Crystal record: Na2FeH4 (I4/mmm)

This crystal was modelled from Na2NiH4 (I4/mmm; itself a constructed crystal) by replacing Ni by Fe.

The geometry is from PBEsol (our DFT code, 420 eV cutoff) under symmetry constraints. Values from the machine-learned potential PET-OMat-S follow a separate relaxation.

Computing times, on virtual CPUs of a shared AMD EPYC server
Method | k-points | One run
PBEsol (our DFT code) | 10×10×10 | 35 s on 1 CPU
rMS-RPBEl (VASP) | 10×10×10 | not given
RPA@PBEsol (VASP) | n/a | not given
PET-OMat-S | n/a | 4.7 s on 1 CPU
PBEsol+DMFT (w2dynamics) | 14×14×14 | not given
One run is the wall time to compute the 7-atom cell from scratch, at fixed geometry with those k-points, plus any analysis of its bands, orbitals and charges, which differs between methods. The RPA's time for a cell covers about twenty starts of its program, on the primitive cell and several k-meshes, which count as one run. DMFT's k-points and times are for primitive cells, which can have fewer atoms, and one run covers its bands and all the iterations of its loop.

The density of states is a broadened average over interpolated bands, and can be 20% or more from the value at the Fermi level itself. Bulk Na2FeH4 was computed with parallel spins. At its relaxed geometry under PBEsol, the lower of two antiparallel starts ends within 15 meV per magnetic atom, so the true order is left open.

data_Na2FeH4
_symmetry_space_group_name_H-M 'I4/mmm'
_symmetry_Int_Tables_number 139
_cell_length_a 3.409
_cell_length_b 3.409
_cell_length_c 11.228
_cell_angle_alpha 90
_cell_angle_beta 90
_cell_angle_gamma 90
loop_
_atom_site_label
_atom_site_fract_x
_atom_site_fract_y
_atom_site_fract_z
H1 0 0.5 0
H2 0 0 0.1453
Na1 0 0 0.3561
Fe1 0 0 0

Formation energy (eV/atom): PBEsol gives −0.118, PET-OMat-S gives −0.105
Spin moment per atom (μB): PBEsol gives 0.15
Volume per atom (Å³): PBEsol gives 9.32, PET-OMat-S gives 9.53
Bulk modulus (GPa): PBEsol gives 39, PET-OMat-S gives 46
Density of states at E_F (states/eV per atom): PBEsol gives 0.48
Shear modulus (GPa): PBEsol gives 35, PET-OMat-S gives 38

It has no band gap in PBEsol, and the states at the Fermi level are mainly Fe d. With 14×14×14 k-points in place of 10×10×10, PBEsol gives a spin moment per atom of 0.12 μB and a bulk modulus of 44 GPa. The hybrid HSE06 in our DFT code has no result, as its electronic state failed the program's own checks. The hybrid HSE06 in the program VASP has no result, as it failed a test of convergence. Dynamical mean-field theory (PBEsol+DMFT in w2dynamics; U = 6.6 eV and J = 0.82 eV on Fe d) describes the paramagnet at 600 K. Such results depend on U and J. The paramagnet is a metal whose quasiparticles are damped, so its mass enhancement is rough. It has a mass enhancement of 2.9 and unscreened d moments of up to 0.9 μB.

At 0 K, PBEsol finds no imaginary vibration at the zone centre. The RPA's numerical error is about 5 meV per atom in a crystal with a clear gap and 15 in one without (40 in a magnetic metal), or at times three times that, so it doesn't resolve smaller differences. Its formation energies count from magnetic elements whose own energies can be 0.1 to 0.2 eV per atom off. In RPA@PBEsol (VASP), at the PBEsol geometry and so with some strain energy, this crystal's formation energy from the elements is −0.078 eV/atom.